Relaxed structures: I41/amd Sn(110) on Fm-3m CoSi2(110)

6 cells of Sn(110) on 4 of CoSi2(110), with [001] along [1-1-2]; the film is strained by +3.2% and −2.1% in the plane and −0.1% along its normal. The learned potential PET-MAD placed the film on the substrate, for up to three pairs of terminations. DFT then relaxed up to 6 Å on each side of the interface, with the rest of the substrate held and the rest of the film rigid, and the same atoms of each slab alone.

The interface (Co28Si56Sn36), relaxed in r2SCAN+rVV10:
120
Lattice="3.7533 5.3079 0 -11.2598 5.3079 0 0 0 38.4" pbc="T T F"
Co -0.005 0.003 7.343
Co -7.511 5.311 7.343
Co -3.758 5.311 7.343
Co -0.005 5.311 7.343
Si -1.879 1.279 7.412
Si -5.633 4.032 7.407
Si -1.88 4.032 7.407
Si 1.873 4.032 7.407
Si -9.386 6.587 7.412
Si -5.633 6.587 7.412
Si -1.879 6.587 7.412
Si -5.633 9.34 7.407
Si 0 1.322 9.186
Co -5.631 2.656 9.212
Co -1.877 2.656 9.212
Co 1.876 2.656 9.212
Si -7.507 3.993 9.186
Si -3.753 3.993 9.186
Si 0 3.993 9.186
Si -7.506 6.63 9.186
Si -3.753 6.63 9.186
Si 0 6.63 9.186
Co -5.631 7.964 9.212
Si -7.507 9.3 9.186
Co -0.002 0.001 11.053
Si -1.877 1.327 11.086
Si -5.63 3.986 11.088
Si -1.877 3.986 11.088
Si 1.876 3.986 11.088
Co -7.508 5.309 11.053
Co -3.755 5.309 11.053
Co -0.002 5.308 11.053
Si -9.384 6.635 11.086
Si -5.63 6.635 11.086
Si -1.877 6.635 11.086
Si -5.63 9.294 11.088
Si 0 1.327 12.937
Co -5.63 2.654 12.937
Co -1.877 2.654 12.937
Co 1.877 2.654 12.937
Si -7.506 3.981 12.937
Si -3.753 3.981 12.937
Si 0 3.981 12.937
Si -7.506 6.635 12.937
Si -3.753 6.635 12.937
Si 0 6.635 12.937
Co -5.63 7.962 12.937
Si -7.506 9.289 12.937
Co -0.003 0.003 14.8
Si -1.883 1.327 14.818
Si -5.625 3.978 14.813
Si -1.877 3.977 14.811
Si 1.87 3.994 14.805
Co -7.491 5.312 14.837
Co -3.749 5.316 14.808
Co -0.01 5.308 14.826
Si -9.375 6.629 14.801
Si -5.62 6.646 14.819
Si -1.869 6.646 14.828
Si -5.628 9.307 14.803
Si -0.008 1.32 16.654
Co -1.892 2.648 16.713
Co -5.611 2.657 16.737
Co 1.879 2.659 16.669
Si -7.482 4.028 16.725
Si -3.747 4.012 16.657
Si 0.006 3.996 16.708
Si -7.502 6.642 16.703
Si 0.01 6.596 16.722
Si -3.747 6.657 16.662
Co -5.614 7.999 16.696
Si -7.5 9.312 16.678
Si -5.566 4.102 18.416
Si -1.94 4.075 18.411
Si -1.814 1.295 18.515
Si 1.897 3.975 18.505
Si -9.425 6.636 18.461
Si -5.623 6.721 18.54
Si -5.571 9.351 18.506
Co -11.24 5.304 18.556
Co -3.747 5.402 18.55
Si -1.819 6.641 18.567
Co 0.025 5.275 18.7
Co -7.475 5.383 18.706
Sn -7.865 7.114 20.632
Sn -0.933 3.395 20.718
Sn -3.794 6.705 20.741
Sn -6.349 4.099 20.918
Sn 0.415 6.328 20.94
Sn -7.124 9.956 20.949
Sn 0.967 1.937 22.396
Sn -2.328 5.11 22.708
Sn -5.104 8.635 22.77
Sn -4.37 2.852 22.974
Sn 1.943 4.761 23.048
Sn -6.833 6.063 23.259
Sn -2.103 1.984 24.839
Sn -0.43 4.506 24.923
Sn -2.915 8.105 24.916
Sn -4.487 5.58 24.982
Sn -9.279 6.202 24.991
Sn -7.251 9.009 24.952
Sn 0.984 2.852 27.016
Sn -3.395 3.736 27.016
Sn -7.774 4.621 27.016
Sn 2.861 5.506 27.016
Sn -1.518 6.391 27.016
Sn -5.897 7.275 27.016
Sn -1.215 3.28 29.091
Sn -5.594 4.165 29.091
Sn -9.973 5.05 29.091
Sn 0.661 5.934 29.091
Sn -3.718 6.819 29.091
Sn -8.097 7.704 29.091
Sn 0.071 1.534 31.117
Sn -4.308 2.419 31.117
Sn 1.948 4.188 31.117
Sn -2.431 5.072 31.117
Sn -6.81 5.957 31.117
Sn -4.933 8.611 31.117

The strained slab of I41/amd Sn(110) alone (Sn36), relaxed in r2SCAN+rVV10:
36
Lattice="3.7533 5.3079 0 -11.2598 5.3079 0 0 0 24" pbc="T T F"
Sn -1.786 3.152 6.842
Sn -6.166 4.038 6.841
Sn 0.089 5.804 6.844
Sn -4.29 6.69 6.843
Sn -8.665 7.578 6.841
Sn -6.79 10.23 6.842
Sn 0.105 1.893 8.751
Sn -4.278 2.775 8.752
Sn 1.981 4.546 8.754
Sn -2.401 5.428 8.754
Sn -6.779 6.314 8.753
Sn -4.901 8.968 8.753
Sn -2.324 1.842 10.923
Sn -0.449 4.495 10.925
Sn -4.825 5.383 10.925
Sn -9.205 6.265 10.925
Sn -2.946 8.038 10.924
Sn -7.327 8.92 10.925
Sn 1.165 2.989 13.009
Sn -3.214 3.873 13.009
Sn -7.593 4.758 13.009
Sn 3.041 5.642 13.009
Sn -1.337 6.527 13.009
Sn -5.716 7.412 13.009
Sn -1.035 3.417 15.084
Sn -5.413 4.302 15.084
Sn -9.792 5.186 15.084
Sn 0.842 6.071 15.084
Sn -3.537 6.956 15.084
Sn -7.916 7.84 15.084
Sn 0.252 1.671 17.11
Sn -4.127 2.555 17.11
Sn 2.129 4.325 17.11
Sn -2.25 5.209 17.11
Sn -6.629 6.094 17.11
Sn -4.752 8.748 17.11
